Relaxed structures from a DFT study of interstitial vanadium inside the layer in free-standing monolayer 2H-WSe2

They can include metastable forms and reference structures, such as a clean host or a free molecule. Learned potentials proposed many of the starting structures, and made any amorphous part.

A slab (Se72VW36, charge -2, net moment 3 μB), relaxed in r2SCAN+rVV10:
109
Lattice="19.7951 0 0 -9.8975 17.143 0 0 0 19" pbc="T T F"
Se 0.001 2.139 7.679
Se -6.42 13.219 7.706
Se 6.418 13.218 7.703
Se 3.29 1.931 7.839
Se 6.594 1.904 7.838
Se 9.899 1.909 7.839
Se 13.204 1.903 7.837
Se 16.507 1.932 7.837
Se -1.669 4.833 7.84
Se 1.67 4.833 7.839
Se 4.955 4.77 7.834
Se 8.251 4.76 7.835
Se 11.545 4.761 7.836
Se 14.842 4.77 7.834
Se -3.29 7.635 7.817
Se 0 7.645 7.827
Se 3.29 7.634 7.817
Se 6.597 7.612 7.831
Se 9.898 7.621 7.837
Se 13.199 7.614 7.832
Se -4.901 10.432 7.832
Se 4.903 10.43 7.834
Se -1.633 10.472 7.826
Se 1.633 10.472 7.826
Se 8.23 10.471 7.843
Se 11.567 10.474 7.844
Se -3.238 13.316 7.83
Se 0 13.327 7.823
Se 3.238 13.315 7.83
Se -4.934 16.169 7.844
Se -1.643 16.193 7.834
Se 1.645 16.193 7.834
Se 4.937 16.168 7.844
Se 9.894 13.349 7.885
Se -8.223 16.154 7.897
Se 8.226 16.154 7.896
W 3.344 0.032 9.5
W 9.898 0.002 9.499
W 16.454 0.035 9.499
W 0.003 0.53 9.5
W -1.617 2.937 9.499
W 1.619 2.937 9.5
W 4.948 2.871 9.499
W 8.243 2.857 9.499
W 11.555 2.857 9.499
W 14.849 2.871 9.499
W 6.603 5.716 9.499
W 9.898 5.718 9.499
W 13.194 5.717 9.499
W -3.321 5.767 9.499
W 0.001 5.766 9.499
W 3.323 5.765 9.499
W -4.928 8.543 9.499
W 4.929 8.539 9.499
W -1.648 8.58 9.499
W 1.649 8.579 9.499
W 8.237 8.561 9.499
W 11.559 8.562 9.499
W -6.516 11.414 9.499
W -3.262 11.412 9.499
W 0 11.431 9.499
W 3.262 11.412 9.498
W 6.521 11.415 9.498
W 9.898 11.397 9.499
W -7.85 14.064 9.5
W 7.851 14.061 9.498
W -4.899 14.212 9.499
W 4.9 14.209 9.498
W -1.618 14.281 9.499
W 1.618 14.281 9.499
V 9.899 15.293 9.498
W -3.288 17.139 9.499
W 3.29 17.138 9.499
Se 9.896 13.349 11.112
Se -8.224 16.155 11.101
Se 8.227 16.154 11.101
Se 3.29 1.932 11.16
Se 6.594 1.904 11.161
Se 9.899 1.909 11.159
Se 13.204 1.903 11.16
Se 16.507 1.932 11.161
Se -1.669 4.833 11.158
Se 1.67 4.833 11.159
Se 4.955 4.77 11.164
Se 8.251 4.761 11.163
Se 11.545 4.761 11.162
Se 14.842 4.77 11.164
Se -3.29 7.635 11.18
Se 0 7.645 11.171
Se 3.29 7.634 11.181
Se 6.597 7.612 11.166
Se 9.898 7.621 11.16
Se 13.199 7.614 11.166
Se -4.901 10.431 11.166
Se 4.903 10.431 11.163
Se -1.632 10.472 11.172
Se 1.634 10.472 11.172
Se 8.23 10.472 11.154
Se 11.566 10.474 11.154
Se -3.238 13.316 11.168
Se 0 13.327 11.175
Se 3.238 13.315 11.167
Se -4.934 16.169 11.155
Se -1.642 16.192 11.164
Se 1.645 16.192 11.163
Se 4.937 16.168 11.153
Se 0 2.14 11.321
Se -6.419 13.219 11.293
Se 6.419 13.218 11.293

A slab (Se72VW36, charge -2, net moment 3 μB), relaxed in r2SCAN+rVV10:
109
Lattice="19.7951 0 0 -9.8975 17.143 0 0 0 19" pbc="T T F"
Se 7.724 15.884 7.347
Se 16.507 1.975 7.927
Se 6.48 13.191 7.884
Se 9.967 13.301 7.926
Se 4.77 16.154 7.884
Se 13.151 1.904 7.975
Se -1.615 4.824 8.01
Se 11.52 4.754 8.013
Se 14.838 4.779 7.97
Se -3.286 7.64 7.982
Se 0.017 7.639 8.042
Se 9.881 7.593 8.013
Se 13.191 7.611 7.98
Se 4.913 10.427 8.008
Se 8.229 10.431 7.975
Se -4.92 10.47 7.982
Se -1.632 10.482 8.008
Se 1.64 10.463 8.025
Se 11.561 10.454 7.97
Se -6.523 13.326 8.01
Se -3.269 13.331 8.042
Se -0.012 13.325 8.025
Se 3.234 13.292 7.975
Se 1.593 16.178 8.008
Se 6.563 1.9 8.135
Se 9.859 1.9 8.056
Se 0.058 2.012 8.123
Se 4.931 4.727 8.135
Se 8.215 4.739 8.082
Se 1.684 4.835 8.07
Se 3.306 7.616 8.076
Se 6.579 7.582 8.056
Se -8.121 16.181 8.122
Se -4.864 16.177 8.07
Se -1.645 16.192 8.076
Se 3.264 1.88 8.277
V 9.382 16.839 8.643
W 8.166 14.223 9.418
W 6.507 17.098 9.418
W 14.831 2.851 9.605
W -3.305 5.746 9.643
W 13.192 5.713 9.65
W 11.548 8.562 9.65
W 14.845 8.566 9.643
W -6.57 11.4 9.643
W 6.57 11.397 9.637
W 9.888 11.412 9.605
W 4.913 14.261 9.574
W 3.261 17.128 9.637
W 11.541 2.853 9.679
W -1.688 2.957 9.69
W 9.895 5.709 9.699
W 0.017 5.772 9.735
W -1.654 8.592 9.677
W 1.65 8.595 9.719
W 4.954 8.581 9.719
W 8.245 8.562 9.679
W -3.28 11.407 9.677
W 0.004 11.426 9.692
W 3.29 11.421 9.676
W -8.176 14.196 9.69
W -4.886 14.265 9.735
W -1.624 14.268 9.719
W 1.642 14.275 9.676
W 0.015 17.136 9.719
W 8.248 2.845 9.759
W 4.955 2.857 9.832
W 6.592 5.714 9.759
W 3.298 5.76 9.782
W -3.256 17.113 9.782
W 1.607 3.119 9.878
W -6.389 16.968 9.878
W 0.958 0.548 10.258
Se 8.448 16.302 10.842
Se 16.477 1.813 11.206
Se 6.619 13.375 11.218
Se 9.813 13.356 11.205
Se 4.999 16.181 11.218
Se 13.22 1.894 11.305
Se 14.847 4.74 11.291
Se 11.567 4.761 11.339
Se -3.32 7.629 11.32
Se 9.911 7.63 11.339
Se 13.197 7.615 11.312
Se -4.946 10.446 11.32
Se 8.254 10.495 11.304
Se 11.532 10.481 11.291
Se 3.327 13.345 11.312
Se 9.934 1.9 11.386
Se -1.709 4.845 11.351
Se 8.27 4.771 11.401
Se 6.616 7.646 11.386
Se -0.025 7.68 11.377
Se 3.311 7.687 11.407
Se -1.647 10.473 11.354
Se 1.655 10.502 11.368
Se 4.957 10.508 11.353
Se -6.552 13.234 11.351
Se -3.255 13.274 11.377
Se 0.029 13.318 11.368
Se -1.58 16.16 11.407
Se 1.685 16.175 11.353
Se 3.257 1.876 11.458
Se 6.628 1.89 11.459
Se 4.954 4.788 11.459
Se 1.649 4.961 11.527
Se -4.773 16.084 11.527
Se -0.119 2.257 11.653
Se -7.998 15.904 11.653

A slab (Se72VW36, charge -2, net moment 1 μB), relaxed in HSE06:
109
Lattice="19.7233 0 0 -9.8616 17.0809 0 0 0 19" pbc="T T F"
Se 1.64 5.016 7.747
Se -4.748 16 7.734
Se 4.79 16.042 7.746
Se 6.543 1.862 7.847
Se 9.856 1.892 7.838
Se 13.167 1.888 7.844
Se -0.016 2.191 7.833
Se 8.19 4.721 7.847
Se 11.5 4.729 7.846
Se 14.802 4.737 7.847
Se -1.666 4.984 7.751
Se 6.567 7.576 7.84
Se 9.852 7.566 7.839
Se 13.14 7.575 7.838
Se -3.314 7.664 7.833
Se -0.004 7.724 7.832
Se 3.308 7.69 7.826
Se -4.928 10.434 7.828
Se 8.208 10.412 7.842
Se 11.51 10.406 7.844
Se -1.634 10.469 7.825
Se 1.645 10.481 7.825
Se 4.938 10.457 7.83
Se -6.524 13.234 7.831
Se -3.232 13.235 7.831
Se 9.865 13.224 7.828
Se 0.014 13.282 7.824
Se 3.26 13.256 7.827
Se 6.554 13.274 7.841
Se -1.595 16.106 7.833
Se 1.625 16.118 7.836
Se 3.153 1.802 7.924
Se 16.527 1.83 7.932
Se 4.878 4.729 7.861
Se -8.127 16.016 7.872
Se 8.189 16.091 7.886
W 1.282 0.773 9.499
V 18.414 0.796 9.5
W 4.894 2.802 9.5
W 8.201 2.817 9.5
W 11.507 2.828 9.5
W 14.809 2.833 9.5
W -1.651 3.256 9.5
W 1.618 3.305 9.5
W 6.545 5.68 9.5
W 9.846 5.671 9.5
W 13.152 5.683 9.5
W -3.3 5.787 9.5
W 3.248 5.826 9.5
W -0.017 5.858 9.5
W 8.21 8.514 9.5
W 11.499 8.509 9.5
W -1.657 8.61 9.5
W 1.659 8.623 9.5
W 4.946 8.578 9.5
W 14.772 8.56 9.5
W 9.859 11.349 9.5
W -6.549 11.358 9.5
W -3.272 11.364 9.5
W 0.005 11.407 9.5
W 3.283 11.385 9.5
W 6.56 11.381 9.5
W 8.238 14.137 9.5
W 11.527 14.082 9.5
W -4.841 14.181 9.5
W -1.606 14.209 9.5
W 1.636 14.216 9.5
W 4.859 14.214 9.5
W -6.253 16.783 9.5
W 6.322 16.824 9.5
W -3.244 17.001 9.5
W 3.261 17.049 9.5
W 0.01 17.073 9.5
Se 3.153 1.801 11.076
Se 16.527 1.831 11.068
Se 4.878 4.729 11.139
Se -8.128 16.017 11.127
Se 8.188 16.091 11.114
Se 6.543 1.862 11.153
Se 9.856 1.892 11.162
Se 13.167 1.888 11.156
Se -0.015 2.19 11.166
Se 8.19 4.721 11.154
Se 11.5 4.729 11.155
Se 14.802 4.737 11.154
Se -1.666 4.984 11.249
Se 6.567 7.576 11.161
Se 9.852 7.566 11.161
Se 13.14 7.576 11.163
Se -3.314 7.664 11.167
Se -0.003 7.724 11.169
Se 3.308 7.69 11.175
Se -4.928 10.434 11.172
Se 8.208 10.412 11.158
Se 11.51 10.406 11.157
Se -1.634 10.469 11.176
Se 1.645 10.481 11.176
Se 4.938 10.457 11.171
Se -6.524 13.234 11.17
Se -3.232 13.235 11.169
Se 9.865 13.225 11.172
Se 0.014 13.282 11.176
Se 3.26 13.256 11.173
Se 6.554 13.274 11.159
Se -1.595 16.106 11.167
Se 1.625 16.118 11.164
Se 1.64 5.016 11.253
Se -4.748 16 11.266
Se 4.79 16.042 11.254

A slab (Se72VW36, charge -2, net moment 3 μB), relaxed in HSE06:
109
Lattice="19.7233 0 0 -9.8616 17.0809 0 0 0 19" pbc="T T F"
Se 0.052 2.173 7.688
Se -6.403 13.172 7.727
Se 6.363 13.154 7.725
Se 6.586 1.898 7.844
Se 9.874 1.896 7.838
Se 13.175 1.878 7.849
Se 8.236 4.744 7.839
Se 11.522 4.732 7.842
Se 14.81 4.73 7.835
Se -1.642 4.827 7.827
Se 4.953 4.763 7.837
Se 1.684 4.86 7.822
Se -3.277 7.596 7.831
Se 0.001 7.624 7.83
Se 3.286 7.615 7.827
Se 6.582 7.589 7.836
Se 9.872 7.592 7.844
Se 13.159 7.576 7.837
Se -4.887 10.392 7.832
Se -1.637 10.433 7.828
Se 1.614 10.431 7.826
Se 4.873 10.39 7.831
Se 8.199 10.437 7.844
Se 11.522 10.438 7.846
Se 3.199 13.249 7.835
Se -3.243 13.269 7.838
Se -0.02 13.271 7.825
Se -4.912 16.124 7.836
Se -1.643 16.13 7.833
Se 1.611 16.122 7.835
Se 4.837 16.063 7.788
Se 3.301 1.94 7.853
Se 16.512 1.87 7.892
Se 9.833 13.317 7.907
Se -8.181 16.098 7.891
Se 8.134 16.069 7.91
W 3.338 0.011 9.5
W 0.216 0.566 9.5
W 8.234 2.847 9.5
W 11.522 2.832 9.499
W 14.825 2.846 9.499
W 4.955 2.874 9.5
W -1.526 2.968 9.5
W 1.66 3.008 9.5
W -3.291 5.72 9.5
W 6.594 5.698 9.499
W 9.877 5.69 9.499
W 13.167 5.68 9.499
W 0.014 5.756 9.5
W 3.32 5.75 9.5
W -4.912 8.517 9.499
W 4.919 8.521 9.499
W 8.215 8.537 9.499
W 11.525 8.535 9.499
W -1.64 8.552 9.5
W 1.639 8.555 9.5
W 6.481 11.346 9.498
W -6.493 11.36 9.499
W -3.261 11.365 9.499
W -0.013 11.382 9.499
W 3.236 11.355 9.499
W 9.856 11.361 9.498
W -7.863 14.019 9.499
W 7.804 14.02 9.498
W -4.887 14.187 9.499
W -1.626 14.231 9.499
W 1.588 14.221 9.499
W 4.836 14.165 9.499
V 9.838 15.29 9.499
W 3.261 17.035 9.499
W 6.388 16.994 9.499
W -3.273 17.07 9.5
W -0.012 17.078 9.499
Se 3.301 1.94 11.147
Se 13.175 1.878 11.149
Se 16.512 1.87 11.107
Se 9.833 13.317 11.09
Se -8.182 16.097 11.107
Se 8.134 16.069 11.087
Se 6.587 1.898 11.155
Se 9.874 1.896 11.161
Se 8.236 4.744 11.159
Se 11.522 4.732 11.156
Se 14.81 4.729 11.164
Se -1.642 4.827 11.173
Se 4.953 4.763 11.162
Se 1.684 4.86 11.178
Se -3.277 7.596 11.168
Se 0.001 7.624 11.169
Se 3.287 7.616 11.172
Se 6.582 7.589 11.162
Se 9.872 7.592 11.154
Se 13.159 7.576 11.161
Se -4.888 10.392 11.167
Se -1.638 10.433 11.171
Se 1.614 10.431 11.172
Se 4.874 10.391 11.167
Se 8.199 10.437 11.152
Se 11.521 10.438 11.151
Se 3.199 13.249 11.163
Se -3.243 13.269 11.161
Se -0.02 13.271 11.173
Se -4.912 16.123 11.163
Se -1.643 16.13 11.166
Se 1.611 16.122 11.163
Se 4.837 16.063 11.21
Se 0.052 2.173 11.312
Se -6.404 13.172 11.271
Se 6.363 13.154 11.272

A slab (Se72VW36, charge -2, net moment 3 μB), relaxed in HSE06:
109
Lattice="19.7233 0 0 -9.8616 17.0809 0 0 0 19" pbc="T T F"
Se 7.656 15.807 7.352
Se 16.435 1.985 7.949
Se 6.455 13.137 7.917
Se 9.937 13.24 7.949
Se 4.743 16.102 7.918
Se 13.095 1.902 8.012
Se -1.613 4.824 8.037
Se 14.778 4.772 8.003
Se -3.275 7.622 8.017
Se 13.141 7.587 8.017
Se -4.898 10.433 8.017
Se 4.894 10.391 8.05
Se 8.195 10.389 8.012
Se 11.522 10.411 8.003
Se -1.623 10.45 8.047
Se 3.224 13.248 8.016
Se -6.49 13.272 8.037
Se 1.585 16.124 8.05
Se 9.819 1.896 8.098
Se 0.062 2.036 8.136
Se 8.181 4.723 8.124
Se 11.473 4.74 8.051
Se 1.68 4.831 8.107
Se 0.019 7.623 8.079
Se 3.295 7.595 8.117
Se 6.552 7.555 8.098
Se 9.842 7.565 8.051
Se 1.637 10.432 8.067
Se -3.25 13.285 8.079
Se -0.009 13.282 8.067
Se -8.066 16.115 8.135
Se -4.838 16.12 8.107
Se -1.637 16.136 8.117
Se 6.538 1.896 8.176
Se 4.911 4.713 8.176
Se 3.25 1.876 8.314
V 9.341 16.778 8.574
W 8.149 14.163 9.436
W 6.479 17.057 9.436
W 14.771 2.85 9.633
W 9.854 11.367 9.633
W 4.901 14.217 9.606
W 11.495 2.848 9.715
W -1.696 2.959 9.705
W -3.297 5.734 9.672
W 9.857 5.691 9.736
W 13.14 5.697 9.683
W -4.932 8.539 9.676
W 8.214 8.531 9.715
W 11.504 8.531 9.683
W -1.649 8.566 9.71
W -6.544 11.358 9.672
W -3.267 11.369 9.711
W 0.006 11.39 9.73
W 3.28 11.385 9.715
W 6.548 11.357 9.672
W -8.146 14.132 9.705
W 1.638 14.229 9.715
W 3.248 17.072 9.672
W 8.215 2.837 9.798
W 3.286 5.746 9.819
W 6.565 5.695 9.798
W 0.012 5.761 9.764
W 1.645 8.571 9.756
W 4.935 8.555 9.759
W -4.866 14.21 9.764
W -1.616 14.22 9.756
W -3.242 17.053 9.819
W 0.015 17.077 9.759
W 4.935 2.849 9.868
W 1.6 3.11 9.9
W -6.367 16.911 9.901
W 0.936 0.54 10.237
Se 8.453 16.267 10.819
Se 16.412 1.817 11.226
Se 6.608 13.336 11.241
Se 9.78 13.305 11.225
Se 4.992 16.135 11.241
Se 13.172 1.895 11.334
Se 14.791 4.729 11.318
Se -3.309 7.606 11.349
Se 13.149 7.591 11.341
Se -4.929 10.412 11.349
Se 11.491 10.445 11.318
Se 8.227 10.459 11.334
Se 3.323 13.305 11.344
Se 9.897 1.898 11.421
Se 11.524 4.749 11.372
Se -1.706 4.829 11.373
Se 8.239 4.756 11.436
Se 6.592 7.622 11.421
Se 9.875 7.606 11.371
Se -0.027 7.656 11.407
Se 3.297 7.665 11.443
Se -1.642 10.439 11.385
Se 1.651 10.47 11.403
Se 4.941 10.476 11.388
Se -6.532 13.188 11.373
Se -3.244 13.228 11.407
Se 0.031 13.275 11.403
Se -1.575 16.103 11.443
Se 1.682 16.122 11.388
Se 3.236 1.868 11.477
Se 6.6 1.884 11.493
Se 4.932 4.773 11.493
Se -0.129 2.243 11.648
Se 1.635 4.945 11.551
Se -7.983 15.847 11.648
Se -4.761 16.023 11.551

A slab (Se72VW36, net moment 1 μB), relaxed in r2SCAN+rVV10:
109
Lattice="19.7951 0 0 -9.8975 17.143 0 0 0 19" pbc="T T F"
Se 7.936 16.371 6.765
V 8.962 15.779 8.605
Se 16.561 1.829 8.801
Se -0.015 1.882 8.828
Se 3.281 1.922 8.79
Se 6.596 1.91 8.766
Se 9.911 1.9 8.759
Se 13.231 1.885 8.763
Se -1.643 4.743 8.795
Se 14.869 4.735 8.768
Se 1.642 4.753 8.799
Se 4.945 4.765 8.781
Se 8.249 4.761 8.765
Se 11.558 4.753 8.759
Se -3.297 7.614 8.77
Se 0 7.615 8.783
Se 3.297 7.621 8.786
Se 6.594 7.621 8.781
Se 9.892 7.619 8.766
Se 13.197 7.612 8.76
Se -4.96 10.48 8.761
Se -1.652 10.478 8.769
Se 1.653 10.478 8.783
Se 4.953 10.488 8.799
Se 8.224 10.483 8.79
Se 11.52 10.488 8.772
Se -6.619 13.345 8.765
Se -3.308 13.341 8.761
Se 0.006 13.334 8.77
Se 3.319 13.337 8.795
Se 6.61 13.357 8.828
Se 9.864 13.381 8.754
Se -8.305 16.196 8.755
Se -4.973 16.208 8.772
Se -1.643 16.194 8.76
Se 1.684 16.185 8.768
Se 5.047 16.172 8.801
W 3.272 0.016 10.449
W 6.6 0.003 10.425
W 11.566 2.847 10.423
W 14.871 2.83 10.437
W 4.95 2.857 10.443
W 8.257 2.854 10.426
W -3.298 5.71 10.439
W 6.604 5.711 10.44
W 9.905 5.708 10.426
W 13.208 5.702 10.424
W -1.655 8.575 10.438
W 1.646 8.574 10.449
W 8.249 8.57 10.443
W 11.545 8.569 10.425
W 14.841 8.572 10.425
W -3.309 11.434 10.426
W -0.005 11.432 10.438
W 9.87 11.444 10.449
W 13.182 11.438 10.424
W -4.964 14.294 10.424
W -1.653 14.29 10.425
W 1.654 14.287 10.439
W 11.533 14.294 10.448
W 0.016 17.139 10.424
W 3.335 17.135 10.437
W -1.637 2.846 10.477
W 1.647 2.859 10.481
W -0.003 5.717 10.458
W 3.299 5.716 10.452
W 4.947 8.571 10.452
W 3.295 11.43 10.458
W 6.595 11.43 10.481
W 4.965 14.281 10.477
W 6.745 17.059 10.453
W 19.771 0.038 10.563
W 8.203 14.289 10.562
Se 16.506 1.845 12.105
Se 3.312 1.902 12.123
Se 6.611 1.902 12.095
Se 9.912 1.9 12.086
Se 13.213 1.896 12.094
Se 14.852 4.744 12.096
Se -1.661 4.772 12.122
Se 1.653 4.78 12.126
Se 4.957 4.761 12.109
Se 8.261 4.755 12.095
Se 11.559 4.752 12.086
Se -3.31 7.623 12.097
Se -0.01 7.629 12.113
Se 3.296 7.621 12.115
Se 6.603 7.612 12.109
Se 9.907 7.61 12.095
Se 13.197 7.612 12.087
Se -4.961 10.48 12.087
Se -1.663 10.484 12.097
Se 1.636 10.48 12.113
Se 4.935 10.464 12.126
Se 8.257 10.467 12.122
Se 11.536 10.475 12.089
Se -6.603 13.336 12.094
Se -3.308 13.342 12.087
Se -0.008 13.341 12.097
Se 3.285 13.338 12.122
Se 9.915 13.325 12.143
Se -8.231 16.179 12.143
Se -4.953 16.201 12.09
Se -1.643 16.195 12.087
Se 1.668 16.195 12.096
Se 5.006 16.212 12.105
Se -0.002 1.962 12.194
Se 6.548 13.307 12.194
Se 8.275 16.175 12.235

A slab (Se72VW36, net moment 1 μB), relaxed in HSE06:
109
Lattice="19.7233 0 0 -9.8616 17.0809 0 0 0 19" pbc="T T F"
Se 7.932 16.299 6.723
V 8.908 15.734 8.594
Se 6.572 1.904 8.827
Se 9.875 1.893 8.82
Se 13.183 1.878 8.823
Se 4.927 4.749 8.843
Se 8.219 4.744 8.827
Se 11.517 4.736 8.82
Se 14.816 4.719 8.83
Se -3.284 7.586 8.833
Se 0 7.588 8.848
Se 6.569 7.593 8.843
Se 9.856 7.591 8.827
Se 13.15 7.585 8.822
Se -4.942 10.443 8.823
Se -1.645 10.44 8.833
Se 1.647 10.44 8.848
Se 11.479 10.449 8.832
Se -6.597 13.298 8.826
Se -3.296 13.293 8.823
Se 0.006 13.286 8.833
Se 9.823 13.325 8.818
Se -8.272 16.145 8.817
Se -4.953 16.15 8.832
Se -1.637 16.135 8.822
Se 1.678 16.125 8.83
Se 16.506 1.823 8.862
Se -0.013 1.885 8.882
Se 3.271 1.919 8.85
Se -1.636 4.727 8.858
Se 1.637 4.739 8.861
Se 3.284 7.593 8.85
Se 4.933 10.447 8.861
Se 8.192 10.442 8.85
Se 3.307 13.288 8.858
Se 6.579 13.303 8.882
Se 5.031 16.109 8.862
W 3.262 0.019 10.504
W 6.575 0.004 10.482
W -1.628 2.835 10.535
W 4.933 2.848 10.501
W 8.227 2.843 10.484
W 11.525 2.836 10.48
W 14.819 2.818 10.493
W 1.642 2.852 10.537
W -3.286 5.689 10.499
W -0.002 5.697 10.519
W 3.288 5.696 10.512
W 6.58 5.691 10.499
W 9.87 5.687 10.484
W 13.161 5.681 10.482
W -1.649 8.544 10.499
W 1.64 8.543 10.511
W 4.929 8.539 10.512
W 8.218 8.538 10.501
W 11.503 8.538 10.483
W 14.787 8.542 10.484
W -3.298 11.394 10.485
W -0.005 11.391 10.499
W 3.284 11.388 10.518
W 6.57 11.386 10.537
W 9.833 11.4 10.504
W 13.133 11.397 10.481
W -4.947 14.243 10.481
W -1.647 14.238 10.484
W 1.649 14.235 10.499
W 4.949 14.227 10.535
W 11.484 14.246 10.501
W 6.716 17 10.514
W 0.017 17.077 10.482
W 3.325 17.072 10.493
W -0.028 0.048 10.609
W 8.163 14.235 10.609
Se 6.588 1.895 12.15
Se 9.877 1.893 12.141
Se 13.167 1.888 12.146
Se 8.232 4.737 12.15
Se 11.517 4.734 12.141
Se 9.871 7.582 12.15
Se 13.148 7.584 12.141
Se -4.945 10.443 12.142
Se 11.493 10.438 12.143
Se -6.585 13.291 12.144
Se -3.298 13.295 12.142
Se -4.937 16.143 12.143
Se -1.637 16.137 12.141
Se 16.446 1.837 12.16
Se 0.002 1.948 12.245
Se 3.3 1.896 12.175
Se 4.94 4.744 12.165
Se 14.798 4.725 12.15
Se -1.654 4.754 12.178
Se 1.648 4.762 12.183
Se -3.299 7.595 12.153
Se -0.01 7.602 12.171
Se 3.285 7.593 12.173
Se 6.58 7.584 12.165
Se -1.658 10.447 12.154
Se 1.63 10.442 12.171
Se 4.918 10.426 12.183
Se 8.226 10.428 12.175
Se -0.009 13.293 12.153
Se 3.274 13.29 12.178
Se 6.532 13.259 12.245
Se 9.874 13.278 12.19
Se -8.206 16.126 12.19
Se 1.663 16.137 12.15
Se 4.989 16.154 12.16
Se 8.246 16.116 12.277

A slab (Se72VW36, net moment 1 μB), relaxed in HSE06:
109
Lattice="19.7233 0 0 -9.8616 17.0809 0 0 0 19" pbc="T T F"
Se -4.735 16.021 7.738
Se 4.759 16.04 7.745
Se 6.556 1.887 7.844
Se 9.858 1.9 7.836
Se 13.154 1.891 7.842
Se -0.027 2.132 7.825
Se 4.914 4.732 7.845
Se 8.21 4.738 7.843
Se 11.504 4.74 7.843
Se 14.797 4.742 7.844
Se -1.659 4.963 7.755
Se 1.647 4.973 7.751
Se 6.579 7.587 7.837
Se 9.859 7.583 7.836
Se 13.14 7.587 7.837
Se -3.314 7.653 7.836
Se -0.003 7.702 7.827
Se 3.313 7.657 7.836
Se -4.928 10.437 7.827
Se 4.936 10.448 7.828
Se 8.216 10.43 7.844
Se 11.508 10.426 7.843
Se -1.636 10.458 7.827
Se 1.643 10.461 7.828
Se -6.527 13.249 7.844
Se -3.234 13.234 7.826
Se 3.248 13.246 7.828
Se 0.006 13.276 7.826
Se 6.544 13.273 7.847
Se 9.859 13.263 7.822
Se -8.08 16.037 7.828
Se -1.598 16.113 7.834
Se 1.61 16.117 7.834
Se 3.175 1.823 7.925
Se 16.512 1.841 7.932
Se 8.116 16.095 7.863
W 9.865 -0.001 9.5
W 1.299 0.729 9.5
V 18.363 0.76 9.501
W 4.906 2.829 9.5
W 8.208 2.835 9.5
W 11.503 2.838 9.501
W 14.793 2.841 9.501
W -1.636 3.233 9.501
W 1.597 3.258 9.5
W 6.559 5.688 9.5
W 9.857 5.689 9.5
W 13.153 5.692 9.501
W -3.299 5.768 9.501
W -0.006 5.837 9.501
W 3.292 5.767 9.5
W 8.22 8.527 9.5
W 11.5 8.527 9.501
W -1.654 8.593 9.501
W 1.652 8.593 9.501
W 4.951 8.569 9.5
W 14.772 8.564 9.501
W -6.551 11.365 9.5
W -3.273 11.365 9.501
W 0.003 11.396 9.501
W 3.281 11.373 9.501
W 6.558 11.379 9.501
W 9.864 11.384 9.5
W 11.516 14.137 9.5
W -4.833 14.194 9.5
W -1.618 14.21 9.5
W 1.627 14.215 9.501
W 4.847 14.21 9.501
W 8.227 14.157 9.501
W -6.249 16.794 9.5
W 6.282 16.835 9.501
W -3.235 17.045 9.5
W 3.239 17.053 9.501
Se 3.175 1.823 11.075
Se 16.511 1.841 11.07
Se 8.117 16.095 11.139
Se 6.555 1.887 11.155
Se 9.857 1.9 11.165
Se 13.153 1.892 11.159
Se -0.027 2.132 11.176
Se 4.914 4.732 11.155
Se 8.21 4.738 11.157
Se 11.504 4.74 11.158
Se 14.797 4.742 11.158
Se -1.658 4.964 11.247
Se 1.648 4.973 11.249
Se 6.578 7.586 11.163
Se 9.859 7.582 11.165
Se 13.14 7.587 11.165
Se -3.314 7.653 11.166
Se -0.002 7.702 11.174
Se 3.314 7.657 11.164
Se -4.928 10.437 11.174
Se 4.936 10.447 11.173
Se 8.217 10.43 11.157
Se 11.508 10.426 11.158
Se -1.636 10.458 11.175
Se 1.644 10.461 11.174
Se -6.527 13.249 11.156
Se -3.234 13.234 11.175
Se 3.248 13.246 11.174
Se 0.006 13.276 11.175
Se 6.545 13.273 11.154
Se 9.86 13.263 11.179
Se -8.079 16.037 11.172
Se -1.598 16.114 11.166
Se 1.609 16.117 11.167
Se -4.734 16.022 11.262
Se 4.759 16.04 11.256
